Relaxed structures from a DFT study of one V atom on free-standing graphene with a 21.8° tilt boundary of pentagons and heptagons

They can include metastable forms and reference structures, such as a clean host or a free molecule. Learned potentials proposed many of the starting structures, and made any amorphous part.

A slab (C96V, net moment 1 μB), relaxed in r2SCAN+rVV10:
97
Lattice="13.051 0 0 0 19.346 0 0 0 14" pbc="T T F"
C 1.51 0 6.22
C 11.609 0.725 6.207
C 12.602 1.731 6.237
C 12.602 17.615 6.235
C 11.609 18.622 6.207
C 2.902 0 6.292
C 8.01 0 6.342
C 9.403 0 6.294
C 5.09 0.724 6.345
C 3.744 1.107 6.321
C 10.245 1.106 6.278
C 0.948 1.395 6.264
C 3.256 2.386 6.342
C 9.772 2.378 6.326
C 1.854 2.541 6.334
C 12.125 3.1 6.317
C 10.732 3.417 6.341
C 10.732 15.929 6.338
C 12.126 16.246 6.314
C 1.854 16.805 6.33
C 3.256 16.96 6.339
C 9.772 16.968 6.324
C 0.948 17.951 6.263
C 3.744 18.239 6.319
C 10.245 18.24 6.278
C 5.09 18.623 6.344
C 7.467 1.383 6.363
C 6.073 1.714 6.37
C 8.36 2.519 6.365
C 5.604 3.087 6.388
C 4.211 3.418 6.382
C 1.386 3.874 6.365
C 7.904 3.868 6.399
C 6.521 4.163 6.412
C 13.048 4.17 6.362
C 3.739 4.743 6.412
C 10.263 4.74 6.395
C 2.322 4.947 6.407
C 8.84 4.94 6.416
C 6.059 5.517 6.44
C 12.585 5.518 6.407
C 4.677 5.812 6.444
C 11.201 5.81 6.419
C 1.846 6.269 6.445
C 0.453 6.596 6.445
C 0.453 12.751 6.442
C 1.846 13.077 6.441
C 4.677 13.534 6.441
C 11.201 13.537 6.416
C 6.059 13.829 6.436
C 12.585 13.828 6.404
C 2.322 14.4 6.403
C 8.84 14.406 6.413
C 3.739 14.603 6.408
C 10.263 14.606 6.392
C 6.521 15.184 6.408
C 13.048 15.177 6.359
C 1.386 15.472 6.362
C 7.904 15.478 6.396
C 4.211 15.928 6.378
C 5.604 16.259 6.384
C 8.36 16.827 6.363
C 6.073 17.633 6.368
C 7.467 17.963 6.362
C 8.37 6.264 6.454
C 6.976 6.593 6.463
C 4.218 7.157 6.474
C 10.743 7.157 6.458
C 2.804 7.301 6.482
C 9.329 7.3 6.477
C 6.503 7.964 6.488
C 13.03 7.963 6.473
C 5.112 8.29 6.489
C 11.637 8.289 6.472
C 2.318 8.571 6.515
C 8.845 8.57 6.511
C 0.966 8.957 6.504
C 7.49 8.958 6.51
C 3.171 9.673 6.523
C 4.557 9.673 6.505
C 9.697 9.673 6.513
C 11.083 9.673 6.489
C 0.966 10.389 6.503
C 7.49 10.389 6.509
C 2.318 10.776 6.513
C 8.845 10.776 6.51
C 5.112 11.057 6.488
C 11.637 11.057 6.471
C 6.503 11.383 6.486
C 13.03 11.383 6.471
C 2.804 12.045 6.479
C 9.329 12.046 6.474
C 4.218 12.189 6.471
C 10.743 12.189 6.456
C 6.976 12.753 6.461
C 8.37 13.082 6.451
V 13.003 -0.001 7.794

A slab (C96V, net moment 2 μB), relaxed in r2SCAN+rVV10:
97
Lattice="13.051 0 0 0 19.346 0 0 0 14" pbc="T T F"
C 1.504 0.007 6.143
C 2.889 0.005 6.118
C 8.015 0.007 6.14
C 9.407 0.011 6.105
C 5.091 0.725 6.14
C 3.74 1.11 6.136
C 12.14 16.26 6.149
C 8.351 16.828 6.145
C 9.761 16.968 6.095
C 12.625 17.636 6.1
C 0.961 17.966 6.145
C 7.463 17.967 6.142
C 3.74 18.244 6.117
C 10.253 18.249 6.053
C 5.088 18.628 6.127
C 11.62 18.64 6.1
C 11.615 0.731 6.167
C 10.263 1.109 6.161
C 0.948 1.39 6.184
C 7.47 1.386 6.189
C 6.074 1.714 6.188
C 12.607 1.719 6.206
C 3.254 2.381 6.193
C 9.777 2.383 6.226
C 1.841 2.523 6.213
C 8.365 2.521 6.23
C 5.603 3.087 6.236
C 4.209 3.414 6.243
C 0.009 15.175 6.232
C 6.519 15.184 6.232
C 1.387 15.476 6.217
C 7.901 15.477 6.211
C 4.211 15.933 6.199
C 10.727 15.931 6.167
C 5.602 16.261 6.19
C 1.848 16.825 6.167
C 3.256 16.969 6.156
C 6.073 17.637 6.153
C 12.131 3.086 6.257
C 10.734 3.413 6.273
C 1.381 3.87 6.272
C 7.905 3.869 6.281
C 6.521 4.162 6.285
C 13.048 4.163 6.292
C 3.738 4.74 6.301
C 10.263 4.739 6.323
C 2.317 4.94 6.312
C 8.841 4.938 6.326
C 6.057 5.515 6.333
C 12.583 5.515 6.343
C 4.673 5.808 6.342
C 0.452 12.753 6.344
C 6.974 12.754 6.34
C 1.846 13.081 6.331
C 8.367 13.081 6.332
C 4.675 13.536 6.304
C 11.199 13.536 6.308
C 6.056 13.83 6.291
C 12.587 13.828 6.294
C 2.323 14.404 6.266
C 8.839 14.406 6.265
C 3.739 14.607 6.257
C 10.258 14.6 6.258
C 11.199 5.808 6.357
C 1.844 6.264 6.368
C 8.369 6.264 6.375
C 0.45 6.591 6.378
C 6.975 6.591 6.375
C 4.214 7.156 6.387
C 10.74 7.155 6.398
C 2.801 7.298 6.407
C 9.326 7.297 6.415
C 6.502 7.963 6.407
C 13.027 7.963 6.412
C 5.107 8.289 6.404
C 11.633 8.288 6.412
C 0.962 8.954 6.445
C 7.487 8.954 6.444
C 4.553 9.672 6.421
C 11.079 9.672 6.429
C 0.963 10.391 6.437
C 7.488 10.392 6.435
C 2.314 10.777 6.441
C 8.839 10.778 6.443
C 5.109 11.056 6.389
C 11.635 11.056 6.396
C 6.5 11.382 6.388
C 13.027 11.381 6.393
C 2.802 12.046 6.381
C 9.325 12.048 6.386
C 4.215 12.189 6.36
C 10.74 12.19 6.367
C 2.315 8.568 6.453
C 8.841 8.569 6.456
C 3.167 9.672 6.454
C 9.692 9.673 6.459
V 11.303 17.383 7.947

A slab (C96V, net moment 2 μB), relaxed in r2SCAN+rVV10:
97
Lattice="13.051 0 0 0 19.346 0 0 0 14" pbc="T T F"
C 2.884 0 6.037
C 9.406 0 6.023
C 11.623 0.721 6.034
C 3.738 1.107 6.045
C 10.26 1.108 6.026
C 3.738 18.239 6.046
C 10.26 18.239 6.031
C 11.623 18.626 6.04
C 1.501 0 6.064
C 8.004 0 6.06
C 5.086 0.723 6.052
C 0.949 1.39 6.091
C 7.466 1.38 6.087
C 6.071 1.712 6.09
C 12.62 1.727 6.095
C 3.254 2.381 6.095
C 9.772 2.391 6.095
C 1.845 2.526 6.115
C 8.363 2.522 6.113
C 5.602 3.087 6.13
C 12.136 3.086 6.133
C 4.21 3.414 6.138
C 10.732 3.414 6.138
C 4.21 15.932 6.14
C 10.732 15.933 6.142
C 5.602 16.26 6.132
C 12.136 16.261 6.138
C 1.844 16.82 6.117
C 8.363 16.825 6.114
C 3.254 16.966 6.096
C 9.772 16.957 6.097
C 6.071 17.634 6.091
C 12.62 17.62 6.099
C 0.949 17.956 6.092
C 7.465 17.966 6.089
C 5.085 18.623 6.052
C 1.383 3.87 6.164
C 7.904 3.869 6.161
C 0 4.164 6.175
C 6.52 4.162 6.171
C 3.738 4.74 6.192
C 10.262 4.74 6.193
C 2.319 4.942 6.202
C 8.841 4.939 6.2
C 6.057 5.515 6.219
C 12.584 5.517 6.222
C 4.674 5.81 6.23
C 11.2 5.809 6.232
C 4.674 13.537 6.232
C 11.2 13.537 6.235
C 6.057 13.831 6.22
C 12.584 13.83 6.225
C 2.319 14.404 6.204
C 8.841 14.408 6.203
C 3.737 14.606 6.194
C 10.262 14.607 6.196
C 0 15.182 6.179
C 6.52 15.184 6.173
C 1.383 15.476 6.166
C 7.904 15.478 6.163
C 1.845 6.265 6.254
C 8.369 6.265 6.252
C 0.45 6.592 6.261
C 6.975 6.591 6.258
C 4.215 7.156 6.276
C 10.741 7.156 6.277
C 2.801 7.299 6.294
C 9.326 7.298 6.293
C 6.501 7.964 6.294
C 13.027 7.964 6.298
C 5.108 8.29 6.296
C 11.634 8.289 6.298
C 2.315 8.569 6.341
C 8.841 8.569 6.338
C 0.962 8.955 6.334
C 7.488 8.955 6.33
C 3.167 9.673 6.348
C 4.554 9.673 6.319
C 9.693 9.673 6.346
C 11.079 9.673 6.32
C 0.963 10.391 6.335
C 7.488 10.392 6.331
C 2.315 10.777 6.342
C 8.841 10.778 6.339
C 5.108 11.056 6.296
C 11.634 11.057 6.299
C 6.501 11.383 6.295
C 13.027 11.383 6.299
C 2.801 12.047 6.296
C 9.326 12.049 6.294
C 4.215 12.19 6.277
C 10.741 12.191 6.278
C 0.45 12.755 6.263
C 6.975 12.755 6.259
C 1.845 13.081 6.256
C 8.369 13.082 6.253
V 10.786 0.02 7.977

A slab (C96V, net moment 1 μB), relaxed in r2SCAN+rVV10:
97
Lattice="13.051 0 0 0 19.346 0 0 0 14" pbc="T T F"
C 1.511 0 6.223
C 11.611 0.724 6.215
C 12.604 1.73 6.224
C 12.604 17.616 6.214
C 0.949 17.951 6.244
C 11.61 18.622 6.208
C 2.902 0 6.318
C 8.011 0 6.333
C 9.405 0 6.304
C 3.745 1.107 6.342
C 10.247 1.105 6.289
C 0.95 1.395 6.252
C 7.468 1.382 6.344
C 3.257 2.385 6.331
C 9.773 2.377 6.308
C 1.855 2.54 6.309
C 8.361 2.518 6.333
C 5.605 3.087 6.348
C 12.127 3.099 6.279
C 4.212 3.417 6.339
C 10.733 3.416 6.297
C 1.387 3.874 6.308
C 7.905 3.868 6.338
C 6.523 4.162 6.344
C 13.049 4.169 6.297
C 3.74 4.743 6.332
C 10.264 4.739 6.314
C 2.323 4.946 6.322
C 8.841 4.94 6.329
C 6.06 5.517 6.338
C 12.586 5.518 6.308
C 4.678 5.812 6.335
C 11.202 5.809 6.311
C 1.847 6.269 6.32
C 8.371 6.264 6.33
C 0.454 6.596 6.315
C 6.978 6.593 6.333
C 4.219 7.157 6.328
C 10.744 7.157 6.316
C 2.805 7.301 6.323
C 9.33 7.3 6.322
C 6.504 7.963 6.328
C 13.032 7.963 6.313
C 5.114 8.289 6.327
C 11.638 8.289 6.312
C 2.32 8.57 6.316
C 8.846 8.569 6.319
C 0.967 8.957 6.312
C 7.491 8.957 6.322
C 3.173 9.673 6.315
C 4.558 9.673 6.32
C 9.698 9.673 6.312
C 11.084 9.673 6.31
C 0.967 10.389 6.307
C 7.491 10.388 6.318
C 2.32 10.775 6.309
C 8.846 10.776 6.313
C 5.114 11.056 6.319
C 11.638 11.056 6.306
C 6.504 11.382 6.319
C 13.032 11.382 6.304
C 2.805 12.044 6.309
C 9.33 12.046 6.31
C 4.219 12.188 6.315
C 10.744 12.188 6.304
C 0.454 12.75 6.299
C 6.978 12.753 6.319
C 1.847 13.077 6.303
C 8.371 13.081 6.315
C 4.678 13.534 6.318
C 11.202 13.536 6.296
C 6.06 13.829 6.322
C 12.586 13.828 6.291
C 2.323 14.399 6.303
C 8.841 14.405 6.312
C 3.74 14.603 6.314
C 10.264 14.606 6.297
C 6.522 15.183 6.327
C 13.049 15.177 6.28
C 1.387 15.472 6.292
C 7.905 15.478 6.322
C 4.212 15.928 6.322
C 10.733 15.929 6.28
C 12.127 16.247 6.264
C 5.605 16.259 6.333
C 1.855 16.805 6.295
C 8.361 16.827 6.32
C 3.257 16.96 6.316
C 9.773 16.968 6.293
C 6.074 17.632 6.345
C 7.468 17.963 6.336
C 3.745 18.239 6.333
C 10.246 18.24 6.28
C 5.091 0.723 6.358
C 6.074 1.713 6.354
C 5.091 18.622 6.352
V 13.008 19.343 7.792
